Relaxed structures from a DFT study of gaseous Ni(CO)3(PH3); name: tricarbonyl(phosphine)nickel

They can include metastable forms and fragments. An ion may have rearranged or come apart. Learned potentials proposed many of the starting structures.

The neutral form of Ni(CO)3(PH3) (3 C, 3 H, 1 Ni, 3 O and 1 P atoms, singlet), relaxed in ωB97X-D3(BJ):
11
pbc="F F F"
Ni -0.554 0.037 -0.278
C -1.327 -1.602 -0.131
O -1.808 -2.628 -0.039
C -1.499 1.315 0.605
O -2.087 2.114 1.159
C -0.25 0.493 -2.011
O -0.058 0.78 -3.094
P 1.417 -0.095 0.707
H 1.51 -0.185 2.111
H 2.291 -1.163 0.42
H 2.365 0.936 0.55

The cation of Ni(CO)3(PH3) (3 C, 3 H, 1 Ni, 3 O and 1 P atoms, charge +1, doublet), relaxed in ωB97X-D3(BJ):
11
pbc="F F F"
Ni -0.509 -0.051 -0.203
C -1.805 -1.526 -0.297
O -2.498 -2.405 -0.321
C -1.465 1.2 0.96
O -1.993 1.969 1.58
C -0.134 0.218 -2.105
O 0.08 0.44 -3.181
P 1.633 0.028 0.699
H 1.764 -0.307 2.056
H 2.603 -0.814 0.133
H 2.326 1.249 0.679

The anion of Ni(CO)3(PH3) (3 C, 3 H, 1 Ni, 3 O and 1 P atoms, charge -1, doublet), relaxed in ωB97X-D3(BJ):
11
pbc="F F F"
Ni 0.476 0.88 0.892
C -0.625 2.113 0.268
O -1.364 2.892 -0.168
C 2.1 0.722 0.212
O 3.15 0.59 -0.262
C -0.091 -0.269 2.107
O -0.479 -1.046 2.876
P -0.574 -1.029 -1.768
H -1.174 -2.167 -2.403
H -1.634 -0.871 -0.851
H 0.214 -1.816 -0.903
